Relaxed structures from a DFT study of P on Ge's site next to interstitial O in SiGe (F-43m); an ordered alloy

They can include metastable forms, forms that only their symmetry keeps from distorting, and reference structures, such as a clean host or a free molecule. Many lattices were held, and may come from another functional. Learned potentials proposed many of the starting structures, and made any amorphous part.

A supercell with the defect (107 Ge, 1 O, 1 P and 108 Si atoms, charge -1), relaxed in r2SCAN:
217
Lattice="-0.0001 0 -16.6403 16.6402 0 0.0001 0 -16.6402 0" pbc="T T T"
Ge 11.1 -16.637 -16.632
Ge 2.783 -13.873 -16.634
Ge 0.025 -11.12 -16.615
Ge 11.078 -11.078 -16.584
Ge 8.305 -8.319 -16.636
Ge 11.096 -5.542 -16.629
Si 1.379 -15.252 -15.255
Si 6.939 -15.251 -15.256
Si 12.502 -15.193 -15.315
Si 4.167 -12.48 -15.253
Si 15.215 -12.505 -15.293
Si 15.25 -6.959 -15.28
Si 4.16 -6.93 -15.251
Si 9.698 -6.933 -15.254
Si 1.381 -4.159 -15.254
Si 6.934 -4.158 -15.253
Si 4.157 -1.385 -15.254
Si 9.713 -1.386 -15.252
Si 15.25 -1.377 -15.257
Si 9.705 -12.484 -15.234
Si 1.396 -9.705 -15.25
Si 6.926 -9.7 -15.245
Si 12.478 -9.706 -15.232
Si 12.481 -4.155 -15.25
Ge 13.855 -16.611 -13.896
Ge 5.551 -13.868 -13.865
Ge 11.101 -13.875 -13.87
Ge 16.624 -13.859 -13.883
Ge 2.777 -11.096 -13.865
Ge 8.315 -11.093 -13.862
Ge 13.878 -11.098 -13.87
Ge -0.001 -8.324 -13.869
Ge 5.541 -8.32 -13.858
Ge 11.096 -8.309 -13.862
Ge 13.869 -5.558 -13.878
Ge 2.77 -5.545 -13.866
Ge 8.321 -5.544 -13.863
Ge 5.546 -2.772 -13.867
Ge 11.096 -2.771 -13.862
Ge 16.635 -2.77 -13.869
Ge 2.769 0.002 -13.869
Ge 8.325 0 -13.866
Si 4.157 -15.253 -12.482
Si 9.713 -15.255 -12.481
Si 15.25 -15.251 -12.49
Si 1.378 -12.481 -12.491
Si 6.932 -12.479 -12.476
Si 12.481 -12.479 -12.485
Si 4.153 -9.705 -12.474
Si 9.71 -9.706 -12.481
Si 15.255 -9.71 -12.479
Si 1.382 -6.933 -12.48
Si 6.934 -6.933 -12.478
Si 12.481 -6.929 -12.476
Si 4.159 -4.159 -12.48
Si 9.708 -4.158 -12.478
Si 15.252 -4.164 -12.485
Si 1.384 -1.386 -12.481
Si 6.933 -1.385 -12.482
Si 12.485 -1.375 -12.492
Ge 16.635 -16.639 -11.097
Ge 2.766 -13.866 -11.099
Ge 8.325 -13.868 -11.094
Ge 13.868 -13.866 -11.096
Ge 0.005 -11.094 -11.094
Ge 5.542 -11.094 -11.093
Ge 11.098 -11.094 -11.093
Ge 2.766 -8.321 -11.088
Ge 8.325 -8.32 -11.092
Ge 13.869 -8.321 -11.091
Ge 5.546 -5.548 -11.091
Ge 11.096 -5.542 -11.091
Ge 16.636 -5.548 -11.09
Ge 2.771 -2.774 -11.094
Ge 8.318 -2.774 -11.093
Ge 13.863 -2.773 -11.094
Ge 5.546 0 -11.095
Ge 11.096 -0.005 -11.095
Si 1.381 -15.254 -9.708
Si 6.934 -15.254 -9.709
Si 12.481 -15.258 -9.713
Si 4.154 -12.482 -9.713
Si 9.71 -12.48 -9.707
Si 15.254 -12.477 -9.709
Si 1.378 -9.706 -9.697
Si 6.932 -9.708 -9.711
Si 12.481 -9.707 -9.703
Si 4.158 -6.934 -9.706
Si 9.714 -6.932 -9.706
Si 15.251 -6.935 -9.698
Si 1.384 -4.16 -9.707
Si 6.933 -4.162 -9.705
Si 12.485 -4.17 -9.697
Si 4.159 -1.387 -9.708
Si 9.708 -1.389 -9.709
Si 15.252 -1.382 -9.704
Ge 13.87 -16.629 -8.309
Ge -0.001 -13.863 -8.318
Ge 5.542 -13.867 -8.327
Ge 11.096 -13.879 -8.325
Ge 2.778 -11.092 -8.322
Ge 8.316 -11.095 -8.323
Ge 13.879 -11.089 -8.318
Ge 5.551 -8.319 -8.321
Ge 11.102 -8.312 -8.315
Ge 16.625 -8.328 -8.304
Ge 13.857 -5.575 -8.293
Ge 2.77 -5.549 -8.318
Ge 8.325 -5.548 -8.319
Ge 5.546 -2.776 -8.319
Ge 11.096 -2.776 -8.324
Ge 16.636 -2.777 -8.319
Ge 2.77 -0.002 -8.322
Ge 8.322 -0.004 -8.323
Si 12.479 -12.479 -6.956
Si 9.706 -9.703 -6.953
Si 4.16 -15.257 -6.937
Si 9.698 -15.254 -6.934
Si 15.251 -15.228 -6.908
Si 1.397 -12.482 -6.939
Si 6.928 -12.488 -6.942
Si 4.167 -9.707 -6.935
Si 15.215 -9.68 -6.896
Si 12.506 -6.992 -6.875
Si 1.38 -6.934 -6.933
Si 6.94 -6.936 -6.931
Si 4.158 -4.162 -6.933
Si 9.714 -4.161 -6.935
Si 15.251 -4.169 -6.932
Si 1.382 -1.387 -6.935
Si 6.934 -1.389 -6.934
Si 12.481 -1.391 -6.939
Ge 0.025 -11.067 -5.573
Ge 11.078 -11.111 -5.6
Ge 2.784 -8.314 -5.553
Ge 11.102 -5.552 -5.555
Ge 11.096 -0.005 -5.558
Ge 2.779 -13.867 -5.547
Ge 8.305 -13.871 -5.548
Ge 13.853 -13.83 -5.511
Ge 5.555 -11.092 -5.548
Ge 8.328 -8.323 -5.544
Ge 16.625 -5.563 -5.539
Ge 5.551 -5.546 -5.548
Ge 2.766 -2.779 -5.546
Ge 8.325 -2.775 -5.547
Ge 13.869 -2.776 -5.546
Ge -0.001 0.002 -5.543
Ge 5.541 -0.009 -5.546
Ge 13.754 -8.469 -5.398
Si 1.397 -15.258 -4.162
Si 6.926 -15.262 -4.167
Si 12.478 -15.275 -4.161
Si 4.169 -12.481 -4.162
Si 9.708 -12.504 -4.184
Si 1.409 -9.702 -4.166
Si 6.946 -9.715 -4.152
Si 15.215 -6.971 -4.187
Si 4.167 -6.932 -4.16
Si 9.706 -6.914 -4.164
Si 1.378 -4.17 -4.162
Si 6.932 -4.156 -4.159
Si 12.481 -4.164 -4.16
Si 4.153 -1.393 -4.162
Si 9.71 -1.386 -4.161
Si 15.255 -1.388 -4.157
Si 15.343 -12.469 -4.15
Si 12.332 -9.996 -3.87
Ge 13.878 -16.638 -2.769
Ge 5.554 -13.868 -2.772
Ge 11.079 -13.923 -2.79
Ge 2.786 -11.093 -2.773
Ge 8.347 -11.095 -2.772
O 11.568 -11.09 -2.771
P 14.156 -11.095 -2.774
Ge 0.025 -8.295 -2.8
Ge 5.555 -8.319 -2.774
Ge 11.078 -8.266 -2.756
Ge 2.778 -5.545 -2.776
Ge 8.316 -5.543 -2.772
Ge 13.879 -5.549 -2.778
Ge 0.005 -2.774 -2.773
Ge 5.542 -2.774 -2.773
Ge 11.098 -2.774 -2.773
Ge 2.778 -0.002 -2.771
Ge 8.316 -0.004 -2.774
Ge 0.026 -13.893 -2.747
Si 12.329 -12.187 -1.68
Si 4.167 -15.255 -1.387
Si 9.706 -15.273 -1.383
Si 15.215 -15.214 -1.362
Si 1.409 -12.484 -1.383
Si 6.945 -12.473 -1.394
Si 4.169 -9.705 -1.386
Si 9.709 -9.684 -1.363
Si 15.342 -9.718 -1.399
Si 1.396 -6.929 -1.386
Si 6.928 -6.925 -1.379
Si 12.478 -6.91 -1.388
Si 4.154 -4.154 -1.386
Si 9.71 -4.16 -1.387
Si 15.255 -4.158 -1.39
Si 1.378 -1.376 -1.386
Si 6.932 -1.39 -1.389
Si 12.481 -1.382 -1.388
Ge 13.753 -13.718 -0.15
Ge 16.625 -16.624 -0.008
Ge 8.328 -13.865 -0.002
Ge 5.554 -11.095 0.001
Ge 13.852 -8.357 -0.037
Ge 2.78 -8.32 0
Ge -0.001 -5.549 -0.004
Ge 5.542 -5.54 0
Ge 2.766 -2.768 -0.001
Ge 8.325 -2.773 0.001
Ge 13.868 -2.771 -0.001
Ge 5.551 -0.002 0.001
